Relaxed crystal structures

Ca3Ta5O15 (P4/mbm), relaxed in r2SCAN:
{"group": "P4/mbm", "cell": {"a": 12.342, "c": 3.911}, "sites": [["Ca", "2a", 0, 0, 0], ["Ca", "4g", 0.1579, 0.6579, 0], ["Ta", "2c", 0, 0.5, 0.5], ["Ta", "8j", 0.0847, 0.2077, 0.5], ["O", "2d", 0, 0.5, 0], ["O", "4h", 0.2596, 0.7596, 0.5], ["O", "8i", 0.0874, 0.2048, 0], ["O", "8j", 0.0089, 0.6605, 0.5], ["O", "8j", 0.0579, 0.8663, 0.5]]}
